Relaxed structures from a DFT study of the Si vacancy on Si-terminated CsCl-type RuSi(210)

They can include metastable forms and reference structures, such as a clean host or a free molecule. Learned potentials proposed many of the starting structures, and made any amorphous part.

A slab (Ru42Si41), relaxed in r2SCAN with the first 36 atoms held:
83
Lattice="8.7413 -6.5153 0 8.7413 6.5153 0 0 0 23" pbc="T T F"
Ru 5.827 -3.909 6.5
Ru 8.741 -3.909 6.5
Ru 11.655 -3.909 6.5
Ru 5.827 2.606 6.5
Ru 8.741 2.606 6.5
Ru 11.655 2.606 6.5
Si 4.371 -1.955 7.152
Si 7.284 -1.955 7.152
Si 10.198 -1.955 7.152
Si 13.112 -1.955 7.152
Si 7.284 4.561 7.152
Si 10.198 4.561 7.152
Ru 0 0 7.803
Ru 2.914 0 7.803
Ru 5.827 0 7.803
Ru 8.741 0 7.803
Ru 11.655 0 7.803
Ru 14.569 0 7.803
Si 7.284 -4.561 8.455
Si 10.198 -4.561 8.455
Si 4.371 1.955 8.455
Si 7.284 1.955 8.455
Si 10.198 1.955 8.455
Si 13.112 1.955 8.455
Ru 5.827 -2.606 9.106
Ru 8.741 -2.606 9.106
Ru 11.655 -2.606 9.106
Ru 5.827 3.909 9.106
Ru 8.741 3.909 9.106
Ru 11.655 3.909 9.106
Si 1.457 -0.652 9.758
Si 4.371 -0.651 9.758
Si 7.284 -0.651 9.758
Si 10.198 -0.651 9.758
Si 13.112 -0.651 9.758
Si 16.026 -0.651 9.758
Ru 8.743 -5.197 10.443
Ru 2.912 1.318 10.443
Ru 5.823 1.349 10.482
Ru 14.572 1.349 10.482
Ru 8.739 1.352 10.472
Ru 11.656 1.353 10.472
Si 10.198 -3.231 11.044
Si 4.372 -3.225 11.067
Si 7.302 -3.238 11.094
Si 13.094 -3.238 11.094
Si 7.283 3.29 11.067
Si 10.198 3.285 11.061
Ru 2.914 -1.311 11.648
Ru 8.744 -1.276 11.642
Ru 11.653 -1.276 11.641
Ru 8.741 5.204 11.647
Ru 5.828 -1.293 11.656
Ru 14.568 -1.293 11.656
Si 4.363 0.65 12.378
Si 1.457 0.73 12.436
Si 7.288 0.657 12.373
Si 10.198 0.65 12.377
Si 13.107 0.657 12.373
Si 16.032 0.65 12.378
Ru 8.725 -3.795 13.004
Ru 11.671 -3.795 13.004
Ru 5.81 -3.78 13.108
Ru 5.845 2.735 13.107
Ru 8.744 2.709 13.101
Ru 11.652 2.709 13.101
Si 10.198 -1.964 13.714
Si 4.344 -1.872 13.712
Si 7.274 -1.918 13.714
Si 13.123 -1.918 13.714
Si 7.311 4.643 13.712
Si 10.198 4.597 13.686
Ru 2.913 -0.035 14.16
Ru 5.85 0.01 14.186
Ru 8.743 -0.027 14.183
Ru 11.652 -0.028 14.183
Ru 14.546 0.011 14.186
Ru 8.742 6.48 14.159
Si 7.368 -4.748 14.793
Si 4.287 1.767 14.793
Si 7.282 1.779 14.868
Si 10.198 1.764 14.853
Si 13.114 1.779 14.868

A slab (Ru42Si41), relaxed in r2SCAN with the first 36 atoms held:
83
Lattice="8.7413 -6.5153 0 8.7413 6.5153 0 0 0 23" pbc="T T F"
Ru 5.827 -3.909 6.5
Ru 8.741 -3.909 6.5
Ru 11.655 -3.909 6.5
Ru 5.827 2.606 6.5
Ru 8.741 2.606 6.5
Ru 11.655 2.606 6.5
Si 4.371 -1.955 7.152
Si 7.284 -1.955 7.152
Si 10.198 -1.955 7.152
Si 13.112 -1.955 7.152
Si 7.284 4.561 7.152
Si 10.198 4.561 7.152
Ru 0 0 7.803
Ru 2.914 0 7.803
Ru 5.827 0 7.803
Ru 8.741 0 7.803
Ru 11.655 0 7.803
Ru 14.569 0 7.803
Si 7.284 -4.561 8.455
Si 10.198 -4.561 8.455
Si 4.371 1.955 8.455
Si 7.284 1.955 8.455
Si 10.198 1.955 8.455
Si 13.112 1.955 8.455
Ru 5.827 -2.606 9.106
Ru 8.741 -2.606 9.106
Ru 11.655 -2.606 9.106
Ru 5.827 3.909 9.106
Ru 8.741 3.909 9.106
Ru 11.655 3.909 9.106
Si 1.457 -0.652 9.758
Si 4.371 -0.651 9.758
Si 7.284 -0.651 9.758
Si 10.198 -0.651 9.758
Si 13.112 -0.651 9.758
Si 16.026 -0.651 9.758
Ru 8.744 -5.18 10.439
Ru 2.91 1.336 10.439
Ru 5.824 1.338 10.466
Ru 14.571 1.338 10.466
Ru 8.744 1.36 10.467
Ru 11.652 1.361 10.467
Si 7.272 -3.221 11.046
Si 13.124 -3.221 11.046
Si 4.364 -3.232 11.064
Si 10.197 -3.191 11.114
Si 7.29 3.283 11.063
Si 10.198 3.281 11.071
Ru 8.71 -1.273 11.617
Ru 11.685 -1.272 11.617
Ru 2.908 -1.29 11.656
Ru 5.807 -1.299 11.652
Ru 14.589 -1.299 11.652
Ru 8.747 5.225 11.656
Si 10.197 0.56 12.384
Si 1.456 0.665 12.354
Si 4.337 0.702 12.372
Si 7.264 0.653 12.366
Si 13.131 0.653 12.366
Si 16.058 0.702 12.372
Ru 8.691 -3.826 13.012
Ru 11.704 -3.826 13.012
Ru 5.801 -3.797 13.081
Ru 5.853 2.719 13.082
Ru 8.752 2.731 13.082
Ru 11.643 2.731 13.082
Si 4.351 -1.909 13.718
Si 7.298 -1.913 13.677
Si 13.097 -1.913 13.677
Si 7.302 4.606 13.718
Si 10.197 4.618 13.712
Ru 0.014 0.01 14.185
Ru 2.899 0.011 14.185
Ru 5.773 -0.015 14.173
Ru 8.685 0.01 14.166
Ru 11.709 0.01 14.166
Ru 14.622 -0.015 14.173
Si 10.197 -4.647 14.72
Si 7.286 1.736 14.819
Si 10.197 1.733 14.8
Si 13.108 1.736 14.818
Si 7.289 -4.714 14.851
Si 4.365 1.801 14.851

A slab (Ru42Si41), relaxed in r2SCAN with the first 36 atoms held:
83
Lattice="8.7413 -6.5153 0 8.7413 6.5153 0 0 0 23" pbc="T T F"
Ru 5.827 -3.909 6.5
Ru 8.741 -3.909 6.5
Ru 11.655 -3.909 6.5
Ru 5.827 2.606 6.5
Ru 8.741 2.606 6.5
Ru 11.655 2.606 6.5
Si 4.371 -1.955 7.152
Si 7.284 -1.955 7.152
Si 10.198 -1.955 7.152
Si 13.112 -1.955 7.152
Si 7.284 4.561 7.152
Si 10.198 4.561 7.152
Ru 0 0 7.803
Ru 2.914 0 7.803
Ru 5.827 0 7.803
Ru 8.741 0 7.803
Ru 11.655 0 7.803
Ru 14.569 0 7.803
Si 7.284 -4.561 8.455
Si 10.198 -4.561 8.455
Si 4.371 1.955 8.455
Si 7.284 1.955 8.455
Si 10.198 1.955 8.455
Si 13.112 1.955 8.455
Ru 5.827 -2.606 9.106
Ru 8.741 -2.606 9.106
Ru 11.655 -2.606 9.106
Ru 5.827 3.909 9.106
Ru 8.741 3.909 9.106
Ru 11.655 3.909 9.106
Si 1.457 -0.652 9.758
Si 4.371 -0.651 9.758
Si 7.284 -0.651 9.758
Si 10.198 -0.651 9.758
Si 13.112 -0.651 9.758
Si 16.026 -0.651 9.758
Ru 8.736 -5.186 10.441
Ru 2.918 1.329 10.441
Ru 8.744 1.343 10.426
Ru 11.652 1.343 10.426
Ru 5.834 1.354 10.501
Ru 14.562 1.354 10.501
Si 10.198 3.271 11.047
Si 7.274 -3.222 11.07
Si 10.198 -3.194 11.068
Si 13.123 -3.222 11.07
Si 7.313 3.272 11.107
Si 13.083 3.272 11.106
Ru 8.704 -1.271 11.591
Ru 11.693 -1.271 11.591
Ru 2.899 -1.295 11.664
Ru 5.797 -1.299 11.657
Ru 14.599 -1.298 11.657
Ru 8.756 5.22 11.664
Si 7.312 0.634 12.39
Si 10.198 0.642 12.435
Si 13.085 0.634 12.39
Si 1.457 0.675 12.373
Si 4.348 0.675 12.382
Si 16.048 0.675 12.382
Ru 8.746 -3.8 13.002
Ru 11.651 -3.8 13.002
Ru 8.741 2.67 13.019
Ru 11.656 2.67 13.018
Ru 5.826 -3.772 13.136
Ru 5.83 2.744 13.135
Si 4.311 -1.903 13.695
Si 7.34 -1.903 13.656
Si 13.056 -1.904 13.656
Si 7.345 4.613 13.696
Si 10.198 4.552 13.754
Ru 8.772 -6.489 14.197
Ru 8.796 -0.168 14.181
Ru 11.6 -0.168 14.181
Ru 2.883 0.027 14.197
Ru 5.81 -0.003 14.183
Ru 14.586 -0.003 14.184
Si 10.199 -2.257 14.528
Si 7.301 -4.728 14.814
Si 7.453 1.656 14.796
Si 12.942 1.656 14.796
Si 4.355 1.788 14.814
Si 10.198 -4.599 14.979
